Relaxed surfaces of CrAsO4 (Pnma)

Miller indices refer to the conventional cell with roughly a = 9.0 Å, b = 6.2 Å, c = 4.8 Å. A slab's termination, or an adsorbate's site, needn't be the most stable one. Unless it was free, the lattice is the bulk crystal's, which may come from another functional.

A (110) slab (8 As, 8 Cr and 32 O atoms), relaxed in r2SCAN:
48
Lattice="4.7856 0 0 0 10.9519 0 0 0 25.5804" pbc="T T F"
O 0.049 8.898 7.531
O 0.937 0.794 8.34
O 3.859 2.979 8.306
O 4.618 5.704 8.36
O 3.263 0.02 8.472
As 0.029 10.34 8.463
Cr 2.493 1.744 8.875
Cr 0.137 7.562 9.033
As 4.646 4.212 9.15
O 1.452 3.576 9.517
O 1.84 6.964 9.545
O 0.551 9.381 9.838
O 3.921 4.424 10.654
O 2.675 1.721 10.812
O 4.041 7.437 10.885
As 2.386 7.023 11.137
O 3.213 10.086 11.191
Cr 2.333 3.651 11.342
Cr 0.049 9.192 11.681
O 1.976 5.542 11.931
As 2.481 0.408 11.955
O 1.618 8.13 12.121
O 0.822 2.771 12.229
O 0.853 10.92 12.307
O 3.246 3.721 13.273
O 3.214 0.918 13.352
O 4.011 6.511 13.46
As 0.088 3.281 13.626
O 4.369 9.099 13.65
Cr 2.442 5.449 13.9
Cr 4.725 0.038 14.24
O 0.821 4.555 14.391
As 4.779 7.618 14.444
O 1.648 7.203 14.696
O 0.282 1.969 14.77
O 1.528 10.217 14.928
O 2.945 5.26 15.743
O 4.233 7.678 16.035
O 3.844 0.113 16.064
As 2.253 10.428 16.431
Cr 2.53 7.079 16.548
Cr 0.1 1.945 16.706
O 0.87 3.669 17.108
As 2.422 4.301 17.118
O 3.33 2.895 17.24
O 2.225 8.936 17.221
O 1.466 0.71 17.276
O 2.441 5.743 18.05

A (110) slab with OH added as an adsorbate (16 As, 16 Cr, 1 H and 65 O atoms, net moment 1 μB), relaxed in r2SCAN with the first 48 atoms held:
98
Lattice="9.5712 0 0 0 10.9519 0 0 0 25.5804" pbc="T T F"
O 0.049 8.898 6.281
O 4.834 8.898 6.281
O 0.937 0.794 7.09
O 5.723 0.794 7.09
O 3.859 2.979 7.056
O 8.644 2.979 7.056
O 4.618 5.704 7.11
O 9.404 5.704 7.11
O 3.263 0.02 7.222
O 8.048 0.02 7.222
As 0.029 10.34 7.213
As 4.814 10.34 7.213
Cr 2.493 1.744 7.625
Cr 7.278 1.744 7.625
Cr 0.137 7.562 7.783
Cr 4.922 7.562 7.783
As 4.646 4.212 7.9
As 9.431 4.212 7.9
O 1.452 3.576 8.267
O 6.237 3.576 8.267
O 1.84 6.964 8.295
O 6.625 6.964 8.295
O 0.551 9.381 8.588
O 5.337 9.381 8.588
O 3.921 4.424 9.404
O 8.707 4.424 9.404
O 2.675 1.721 9.562
O 7.461 1.721 9.562
O 4.041 7.437 9.635
O 8.826 7.437 9.635
As 2.386 7.023 9.887
As 7.171 7.023 9.887
O 3.213 10.086 9.941
O 7.999 10.086 9.941
Cr 2.333 3.651 10.092
Cr 7.118 3.651 10.092
Cr 0.049 9.192 10.431
Cr 4.835 9.192 10.431
As 2.481 0.408 10.705
As 7.266 0.408 10.705
O 1.976 5.542 10.681
O 6.762 5.542 10.681
O 1.618 8.13 10.871
O 6.403 8.13 10.871
O 0.822 2.771 10.979
O 5.607 2.771 10.979
O 0.853 10.92 11.057
O 5.639 10.92 11.057
O 3.232 3.703 12.024
O 8.008 3.718 12.044
O 3.233 0.903 12.104
O 8.012 0.894 12.109
O 3.905 6.509 12.174
O 8.743 6.492 12.229
As 0.06 3.263 12.369
As 4.86 3.263 12.381
O 4.366 9.119 12.35
O 9.143 9.081 12.412
Cr 2.394 5.425 12.653
Cr 7.13 5.507 12.668
Cr 4.744 0.019 13.01
Cr 9.551 0.011 12.963
As 4.723 7.613 13.126
O 0.781 4.521 13.179
O 5.562 4.531 13.186
As 9.49 7.599 13.214
O 6.332 7.194 13.322
O 0.393 1.909 13.45
O 5.075 1.964 13.549
O 1.56 7.161 13.482
O 1.563 10.177 13.683
O 6.328 10.179 13.753
O 2.925 5.259 14.498
O 7.566 5.435 14.559
O 4.033 7.874 14.64
O 3.885 0.074 14.839
O 8.704 0.088 14.798
O 8.931 7.698 14.808
As 2.295 10.381 15.185
As 7.111 10.441 15.216
O 8.156 2.834 15.302
Cr 2.482 7.079 15.281
Cr 0.196 1.846 15.355
Cr 4.981 1.992 15.499
As 7.389 4.221 15.791
Cr 7.502 6.99 15.768
O 0.911 3.557 15.915
As 2.416 4.301 15.881
O 1.544 0.684 16.035
O 3.446 2.984 16.024
O 2.178 8.911 16.021
O 6.334 0.743 16.053
O 5.848 3.648 16.108
O 7.16 9.015 16.119
O 5.809 6.853 16.166
H 5.439 7.736 16.33
O 2.341 5.751 16.793
O 7.924 5.5 16.869

A (110) slab with OH added as an adsorbate (16 As, 16 Cr, 1 H and 65 O atoms, net moment 1 μB), relaxed in r2SCAN with the first 48 atoms held:
98
Lattice="9.5712 0 0 0 10.9519 0 0 0 25.5804" pbc="T T F"
O 0.049 8.898 6.281
O 4.834 8.898 6.281
O 0.937 0.794 7.09
O 5.723 0.794 7.09
O 3.859 2.979 7.056
O 8.644 2.979 7.056
O 4.618 5.704 7.11
O 9.404 5.704 7.11
O 3.263 0.02 7.222
O 8.048 0.02 7.222
As 0.029 10.34 7.213
As 4.814 10.34 7.213
Cr 2.493 1.744 7.625
Cr 7.278 1.744 7.625
Cr 0.137 7.562 7.783
Cr 4.922 7.562 7.783
As 4.646 4.212 7.9
As 9.431 4.212 7.9
O 1.452 3.576 8.267
O 6.237 3.576 8.267
O 1.84 6.964 8.295
O 6.625 6.964 8.295
O 0.551 9.381 8.588
O 5.337 9.381 8.588
O 3.921 4.424 9.404
O 8.707 4.424 9.404
O 2.675 1.721 9.562
O 7.461 1.721 9.562
O 4.041 7.437 9.635
O 8.826 7.437 9.635
As 2.386 7.023 9.887
As 7.171 7.023 9.887
O 3.213 10.086 9.941
O 7.999 10.086 9.941
Cr 2.333 3.651 10.092
Cr 7.118 3.651 10.092
Cr 0.049 9.192 10.431
Cr 4.835 9.192 10.431
As 2.481 0.408 10.705
As 7.266 0.408 10.705
O 1.976 5.542 10.681
O 6.762 5.542 10.681
O 1.618 8.13 10.871
O 6.403 8.13 10.871
O 0.822 2.771 10.979
O 5.607 2.771 10.979
O 0.853 10.92 11.057
O 5.639 10.92 11.057
O 3.248 3.716 12.021
O 8.037 3.721 12.025
O 3.219 0.911 12.103
O 8.005 0.923 12.098
O 3.994 6.504 12.211
O 8.803 6.514 12.205
As 0.084 3.233 12.401
As 4.877 3.285 12.376
O 4.369 9.102 12.405
O 9.152 9.099 12.395
Cr 7.227 5.46 12.628
Cr 2.427 5.426 12.65
Cr 4.739 0.042 12.985
Cr 9.526 0.051 12.978
O 0.814 4.529 13.148
O 5.609 4.558 13.145
As 4.765 7.615 13.188
As 9.558 7.625 13.191
O 6.422 7.234 13.434
O 0.315 1.929 13.532
O 5.058 1.978 13.528
O 1.639 7.185 13.457
O 1.534 10.185 13.655
O 6.339 10.244 13.681
O 2.918 5.217 14.504
O 7.683 5.354 14.463
O 3.871 0.082 14.801
O 8.655 0.128 14.82
O 4.208 7.647 14.779
O 9.017 7.699 14.787
As 2.277 10.404 15.144
As 7.046 10.461 15.19
Cr 2.496 7.066 15.281
Cr 7.313 7.11 15.299
O 8.035 2.901 15.422
Cr 4.89 1.968 15.465
Cr 0.027 1.873 15.635
O 0.817 3.556 15.82
As 7.201 4.309 15.781
O 5.645 3.688 15.917
As 2.366 4.259 15.862
O 2.222 8.913 15.949
O 1.54 0.683 16.019
O 6.248 0.736 16.033
O 3.316 2.893 16.033
O 7.024 8.974 15.986
O 2.284 5.684 16.795
O 7.304 5.707 16.784
O 9.1 1.472 17.258
H 0.184 0.842 17.607

A (110) slab (16 As, 16 Cr and 64 O atoms), relaxed in r2SCAN with the first 48 atoms held:
96
Lattice="9.5712 0 0 0 10.9519 0 0 0 25.5804" pbc="T T F"
O 0.049 8.898 6.281
O 4.834 8.898 6.281
O 0.937 0.794 7.09
O 5.723 0.794 7.09
O 3.859 2.979 7.056
O 8.644 2.979 7.056
O 4.618 5.704 7.11
O 9.404 5.704 7.11
O 3.263 0.02 7.222
O 8.048 0.02 7.222
As 0.029 10.34 7.213
As 4.814 10.34 7.213
Cr 2.493 1.744 7.625
Cr 7.278 1.744 7.625
Cr 0.137 7.562 7.783
Cr 4.922 7.562 7.783
As 4.646 4.212 7.9
As 9.431 4.212 7.9
O 1.452 3.576 8.267
O 6.237 3.576 8.267
O 1.84 6.964 8.295
O 6.625 6.964 8.295
O 0.551 9.381 8.588
O 5.337 9.381 8.588
O 3.921 4.424 9.404
O 8.707 4.424 9.404
O 2.675 1.721 9.562
O 7.461 1.721 9.562
O 4.041 7.437 9.635
O 8.826 7.437 9.635
As 2.386 7.023 9.887
As 7.171 7.023 9.887
O 3.213 10.086 9.941
O 7.999 10.086 9.941
Cr 2.333 3.651 10.092
Cr 7.118 3.651 10.092
Cr 0.049 9.192 10.431
Cr 4.835 9.192 10.431
As 2.481 0.408 10.705
As 7.266 0.408 10.705
O 1.976 5.542 10.681
O 6.762 5.542 10.681
O 1.618 8.13 10.871
O 6.403 8.13 10.871
O 0.822 2.771 10.979
O 5.607 2.771 10.979
O 0.853 10.92 11.057
O 5.639 10.92 11.057
O 3.245 3.72 12.024
O 8.031 3.721 12.024
O 3.215 0.918 12.102
O 8 0.918 12.102
O 4.01 6.512 12.21
O 8.795 6.512 12.21
As 0.088 3.282 12.376
As 4.873 3.282 12.376
O 4.369 9.099 12.402
O 9.155 9.099 12.402
Cr 2.441 5.45 12.65
Cr 7.226 5.45 12.65
Cr 4.726 0.039 12.99
Cr 9.511 0.039 12.99
O 0.819 4.557 13.14
O 5.605 4.557 13.139
As 4.778 7.618 13.194
As 9.564 7.618 13.194
O 1.648 7.205 13.444
O 6.433 7.204 13.445
O 0.282 1.969 13.519
O 5.069 1.97 13.519
O 1.53 10.219 13.678
O 6.314 10.218 13.678
O 2.943 5.261 14.493
O 7.729 5.262 14.492
O 3.845 0.116 14.815
O 8.631 0.115 14.815
O 4.233 7.674 14.787
O 9.022 7.672 14.788
As 2.253 10.431 15.181
As 7.038 10.431 15.181
Cr 2.528 7.08 15.299
Cr 7.316 7.08 15.3
Cr 0.099 1.947 15.456
Cr 4.885 1.947 15.455
O 0.87 3.671 15.86
O 5.656 3.672 15.857
As 2.421 4.303 15.869
As 7.207 4.303 15.868
O 1.467 0.713 16.026
O 6.252 0.713 16.026
O 3.331 2.898 15.992
O 8.117 2.898 15.993
O 2.228 8.939 15.97
O 7.014 8.939 15.971
O 2.445 5.745 16.801
O 7.233 5.745 16.8

A (110) slab (16 As, 16 Cr and 64 O atoms), relaxed in HSE06+D4 with the first 48 atoms held:
96
Lattice="9.5712 0 0 0 10.9519 0 0 0 25.5804" pbc="T T F"
O 0.049 8.898 6.281
O 4.834 8.898 6.281
O 0.937 0.794 7.09
O 5.723 0.794 7.09
O 3.859 2.979 7.056
O 8.644 2.979 7.056
O 4.618 5.704 7.11
O 9.404 5.704 7.11
O 3.263 0.02 7.222
O 8.048 0.02 7.222
As 0.029 10.34 7.213
As 4.814 10.34 7.213
Cr 2.493 1.744 7.625
Cr 7.278 1.744 7.625
Cr 0.137 7.562 7.783
Cr 4.922 7.562 7.783
As 4.646 4.212 7.9
As 9.431 4.212 7.9
O 1.452 3.576 8.267
O 6.237 3.576 8.267
O 1.84 6.964 8.295
O 6.625 6.964 8.295
O 0.551 9.381 8.588
O 5.337 9.381 8.588
O 3.921 4.424 9.404
O 8.707 4.424 9.404
O 2.675 1.721 9.562
O 7.461 1.721 9.562
O 4.041 7.437 9.635
O 8.826 7.437 9.635
As 2.386 7.023 9.887
As 7.171 7.023 9.887
O 3.213 10.086 9.941
O 7.999 10.086 9.941
Cr 2.333 3.651 10.092
Cr 7.118 3.651 10.092
Cr 0.049 9.192 10.431
Cr 4.835 9.192 10.431
As 2.481 0.408 10.705
As 7.266 0.408 10.705
O 1.976 5.542 10.681
O 6.762 5.542 10.681
O 1.618 8.13 10.871
O 6.403 8.13 10.871
O 0.822 2.771 10.979
O 5.607 2.771 10.979
O 0.853 10.92 11.057
O 5.639 10.92 11.057
O 3.251 3.727 12.009
O 8.037 3.727 12.009
O 3.217 0.914 12.09
O 8.003 0.914 12.09
O 3.997 6.519 12.193
O 8.783 6.519 12.193
As 0.082 3.287 12.36
As 4.868 3.287 12.36
O 4.383 9.098 12.387
O 9.169 9.098 12.387
Cr 2.436 5.454 12.627
Cr 7.222 5.454 12.627
Cr 4.729 0.046 12.965
Cr 9.514 0.046 12.965
O 0.82 4.56 13.104
O 5.606 4.56 13.104
As 4.775 7.617 13.163
As 9.561 7.617 13.163
O 1.632 7.201 13.416
O 6.417 7.201 13.416
O 0.265 1.981 13.492
O 5.05 1.981 13.492
O 1.531 10.237 13.639
O 6.317 10.237 13.639
O 2.93 5.278 14.46
O 7.716 5.278 14.46
O 4.228 7.671 14.745
O 9.014 7.671 14.745
O 3.844 0.123 14.777
O 8.629 0.123 14.777
As 2.261 10.447 15.129
As 7.047 10.447 15.129
Cr 2.529 7.096 15.258
Cr 7.315 7.096 15.258
Cr 0.11 1.97 15.422
Cr 4.895 1.97 15.422
O 0.898 3.674 15.803
O 5.684 3.674 15.803
As 2.433 4.322 15.827
As 7.218 4.322 15.827
O 2.234 8.955 15.907
O 7.02 8.955 15.907
O 1.474 0.726 15.962
O 6.26 0.726 15.962
O 3.36 2.942 15.958
O 8.146 2.942 15.958
O 2.454 5.753 16.755
O 7.24 5.753 16.755

A (110) slab with OH added as an adsorbate (16 As, 16 Cr, 1 H and 65 O atoms, net moment 1 μB), relaxed in HSE06+D4 with the first 48 atoms held:
98
Lattice="9.5712 0 0 0 10.9519 0 0 0 25.5804" pbc="T T F"
O 0.049 8.898 6.281
O 4.834 8.898 6.281
O 0.937 0.794 7.09
O 5.723 0.794 7.09
O 3.859 2.979 7.056
O 8.644 2.979 7.056
O 4.618 5.704 7.11
O 9.404 5.704 7.11
O 3.263 0.02 7.222
O 8.048 0.02 7.222
As 0.029 10.34 7.213
As 4.814 10.34 7.213
Cr 2.493 1.744 7.625
Cr 7.278 1.744 7.625
Cr 0.137 7.562 7.783
Cr 4.922 7.562 7.783
As 4.646 4.212 7.9
As 9.431 4.212 7.9
O 1.452 3.576 8.267
O 6.237 3.576 8.267
O 1.84 6.964 8.295
O 6.625 6.964 8.295
O 0.551 9.381 8.588
O 5.337 9.381 8.588
O 3.921 4.424 9.404
O 8.707 4.424 9.404
O 2.675 1.721 9.562
O 7.461 1.721 9.562
O 4.041 7.437 9.635
O 8.826 7.437 9.635
As 2.386 7.023 9.887
As 7.171 7.023 9.887
O 3.213 10.086 9.941
O 7.999 10.086 9.941
Cr 2.333 3.651 10.092
Cr 7.118 3.651 10.092
Cr 0.049 9.192 10.431
Cr 4.835 9.192 10.431
As 2.481 0.408 10.705
As 7.266 0.408 10.705
O 1.976 5.542 10.681
O 6.762 5.542 10.681
O 1.618 8.13 10.871
O 6.403 8.13 10.871
O 0.822 2.771 10.979
O 5.607 2.771 10.979
O 0.853 10.92 11.057
O 5.639 10.92 11.057
O 3.253 3.723 12.007
O 8.041 3.727 12.011
O 3.222 0.907 12.091
O 8.009 0.92 12.086
O 3.983 6.511 12.195
O 8.788 6.522 12.188
As 0.078 3.242 12.384
As 4.871 3.288 12.361
O 4.382 9.101 12.39
O 9.166 9.098 12.383
Cr 2.423 5.43 12.626
Cr 7.219 5.465 12.605
Cr 4.741 0.048 12.961
Cr 9.529 0.06 12.953
O 0.813 4.535 13.111
O 5.608 4.56 13.11
As 4.76 7.615 13.159
As 9.556 7.622 13.16
O 1.625 7.182 13.427
O 6.404 7.232 13.409
O 0.299 1.941 13.503
O 5.041 1.989 13.503
O 1.537 10.205 13.617
O 6.342 10.26 13.641
O 7.665 5.371 14.43
O 2.904 5.234 14.472
O 4.197 7.645 14.738
O 9.017 7.688 14.747
O 3.871 0.083 14.762
O 8.654 0.141 14.777
As 2.286 10.419 15.092
As 7.057 10.478 15.135
Cr 2.492 7.081 15.239
Cr 7.316 7.126 15.258
Cr 4.91 1.995 15.434
O 8.073 2.94 15.394
Cr 0.047 1.898 15.584
As 7.222 4.327 15.742
O 0.854 3.551 15.759
As 2.382 4.276 15.822
O 5.682 3.692 15.875
O 2.223 8.93 15.887
O 7.038 8.99 15.919
O 1.547 0.701 15.951
O 6.26 0.748 15.968
O 3.351 2.937 15.997
O 7.34 5.707 16.743
O 2.295 5.688 16.754
O 9.138 1.492 17.191
H 0.226 0.867 17.533
